Relaxed structures: P6/mmm ThNi2(0001) on P42/nmc HfO2(101)

3 cells of ThNi2(0001) on 2 of HfO2(101), with [01-10] along [010]; the film is strained by +2.7% and +1.2% in the plane and −2.5% along its normal. The learned potential PET-MAD placed the film on the substrate, for up to three pairs of terminations. DFT then relaxed up to 6 Å on each side of the interface, with the rest of the substrate held and the rest of the film rigid, and the same atoms of each slab alone.

The strained slab of P6/mmm ThNi2(0001) alone (24 Ni and 12 Th atoms), relaxed in r2SCAN+rVV10:
36
Lattice="-7.1284 0 0 -3.5642 -6.265 0 0 0 25.6" pbc="T T F"
Ni -9.053 -4.899 6.586
Ni -6.666 -4.899 6.586
Ni -5.489 -2.811 6.586
Ni -3.102 -2.811 6.586
Ni -6.666 -0.722 6.586
Ni -1.924 -0.723 6.586
Th -4.295 -4.898 8.196
Th -7.859 -2.81 8.196
Th -4.295 -0.721 8.196
Ni -9.053 -4.898 10.158
Ni -6.662 -4.899 10.157
Ni -5.489 -2.809 10.158
Ni -3.098 -2.811 10.157
Ni -6.662 -0.723 10.157
Ni -1.925 -0.721 10.158
Th -4.296 -4.897 11.903
Th -7.861 -2.809 11.903
Th -4.296 -0.72 11.903
Ni -9.057 -4.898 13.733
Ni -6.666 -4.897 13.735
Ni -5.493 -2.81 13.733
Ni -3.101 -2.809 13.735
Ni -6.666 -0.721 13.735
Ni -1.929 -0.721 13.733
Th -4.302 -4.898 15.491
Th -7.866 -2.81 15.491
Th -4.302 -0.722 15.491
Ni -9.045 -4.896 17.482
Ni -6.653 -4.895 17.483
Ni -5.481 -2.808 17.482
Ni -3.089 -2.807 17.483
Ni -6.653 -0.718 17.483
Ni -1.916 -0.72 17.482
Th -4.288 -4.891 18.981
Th -7.852 -2.803 18.981
Th -4.288 -0.715 18.981

The interface (28 Hf, 24 Ni, 56 O and 12 Th atoms), relaxed in r2SCAN+rVV10:
120
Lattice="-7.1284 0 0 -3.5642 -6.265 0 0 0 48" pbc="T T F"
O -5.362 -0.582 7.051
O -1.798 -0.582 7.051
O -7.128 -4.027 7.255
O -3.564 -4.027 7.255
Hf -8.917 -4.963 7.886
Hf -5.352 -4.963 7.886
Hf -7.116 -1.741 7.982
Hf -3.552 -1.741 7.982
O -5.343 -2.621 8.567
O -1.778 -2.621 8.567
O -7.134 -6.151 8.811
O -3.57 -6.151 8.811
O -8.915 -4.756 9.953
O -5.35 -4.756 9.953
O -7.126 -2.003 10.216
O -3.562 -2.003 10.216
Hf -5.347 -2.885 10.812
Hf -1.783 -2.885 10.812
Hf -7.127 -5.988 10.856
Hf -3.563 -5.988 10.856
O -5.346 -0.586 11.439
O -1.782 -0.586 11.439
O -7.128 -4.116 11.706
O -3.564 -4.116 11.706
O -5.346 -2.7 12.896
O -1.782 -2.7 12.896
O -7.129 -6.243 13.18
O -3.564 -6.243 13.18
Hf -7.128 -3.965 13.771
Hf -3.564 -3.965 13.771
Hf -5.346 -0.832 13.771
Hf -1.782 -0.832 13.771
O -8.911 -4.819 14.362
O -5.346 -4.819 14.362
O -7.128 -2.097 14.646
O -3.564 -2.097 14.646
O -5.346 -0.672 15.827
O -1.782 -0.672 15.827
O -7.128 -4.215 16.111
O -3.564 -4.215 16.111
Hf -8.911 -5.069 16.702
Hf -5.346 -5.069 16.702
Hf -7.129 -1.937 16.702
Hf -3.564 -1.937 16.702
O -5.346 -2.791 17.293
O -1.782 -2.791 17.293
O -7.128 -0.069 17.577
O -3.564 -0.069 17.577
O -8.911 -4.909 18.758
O -5.346 -4.909 18.758
O -7.128 -2.188 19.043
O -3.564 -2.188 19.043
Hf -7.128 -6.174 19.633
Hf -3.564 -6.174 19.633
Hf -5.346 -3.042 19.633
Hf -1.782 -3.042 19.633
O -5.346 -0.763 20.224
O -1.782 -0.763 20.224
O -7.128 -4.306 20.508
O -3.564 -4.306 20.508
O -5.37 -2.939 21.679
O -8.668 -2.78 21.679
O -3.659 -0.089 21.942
O -7.126 -0.181 22.144
Hf -7.17 -4.115 22.519
Hf -1.926 -0.976 22.527
Hf -3.694 -4.23 22.649
Hf -5.344 -1.095 22.66
O -5.477 -5.109 23.257
O -8.935 -4.712 23.332
O -3.562 -2.297 23.291
O -6.663 -2.483 23.734
O -1.687 -1.139 24.529
O -4.798 -0.549 24.576
O -3.784 -4.276 24.937
Hf -3.655 -2.071 25.434
Hf -5.27 -5.607 25.54
Hf -9.09 -5.146 25.624
O -7.014 -4.49 25.66
Hf -7.207 -2.342 25.701
O -1.952 -3.1 26.199
O -6.997 -0.3 26.184
O -5.303 -2.402 26.512
O -2.881 -0.668 26.781
Th -6.529 -5.023 28.508
Th -2.534 -2.743 28.614
Th -6.186 -0.743 28.592
Ni -3.89 -4.826 30.14
Ni -7.376 -2.728 30.235
Ni -1.478 -0.613 30.211
Ni -8.636 -4.826 30.32
Ni -5.006 -2.804 30.274
Ni -3.881 -0.715 30.325
Th -6.23 -4.761 32.13
Th -2.618 -2.709 32.156
Th -6.252 -0.595 32.159
Ni -8.59 -4.78 33.964
Ni -3.853 -4.781 33.963
Ni -7.418 -2.692 33.963
Ni -5.026 -2.691 33.964
Ni -3.853 -0.604 33.963
Ni -1.462 -0.603 33.964
Th -6.221 -4.78 35.795
Th -2.657 -2.691 35.795
Th -6.221 -0.603 35.795
Ni -8.588 -4.783 37.553
Ni -3.85 -4.784 37.551
Ni -7.414 -2.695 37.551
Ni -5.024 -2.695 37.553
Ni -3.85 -0.607 37.551
Ni -1.459 -0.606 37.553
Th -6.213 -4.777 39.466
Th -2.649 -2.689 39.466
Th -6.213 -0.601 39.466
Ni -8.58 -4.782 41.082
Ni -3.842 -4.781 41.082
Ni -7.407 -2.693 41.082
Ni -5.016 -2.694 41.082
Ni -3.842 -0.605 41.082
Ni -1.452 -0.606 41.082

The strained slab of P6/mmm ThNi2(0001) alone (24 Ni and 12 Th atoms), relaxed in r2SCAN+rVV10:
36
Lattice="-7.1284 0 0 -3.5642 -6.265 0 0 0 25.6" pbc="T T F"
Th -6.153 -4.742 6.593
Th -2.589 -2.654 6.593
Th -6.153 -0.565 6.593
Ni -8.523 -4.742 8.057
Ni -3.786 -4.745 8.057
Ni -7.35 -2.656 8.057
Ni -4.959 -2.653 8.057
Ni -3.786 -0.568 8.057
Ni -1.395 -0.565 8.057
Th -6.158 -4.744 10.051
Th -2.593 -2.656 10.051
Th -6.158 -0.568 10.051
Ni -8.525 -4.743 11.864
Ni -3.788 -4.744 11.863
Ni -7.352 -2.656 11.863
Ni -4.961 -2.655 11.864
Ni -3.788 -0.568 11.863
Ni -1.397 -0.567 11.864
Th -6.156 -4.743 13.695
Th -2.591 -2.655 13.695
Th -6.156 -0.567 13.695
Ni -8.523 -4.746 15.453
Ni -3.785 -4.747 15.451
Ni -7.349 -2.659 15.451
Ni -4.958 -2.658 15.453
Ni -3.785 -0.57 15.451
Ni -1.394 -0.57 15.453
Th -6.148 -4.741 17.366
Th -2.584 -2.653 17.366
Th -6.148 -0.564 17.366
Ni -8.515 -4.746 18.983
Ni -3.777 -4.745 18.983
Ni -7.341 -2.656 18.983
Ni -4.951 -2.657 18.983
Ni -3.777 -0.568 18.983
Ni -1.387 -0.569 18.983
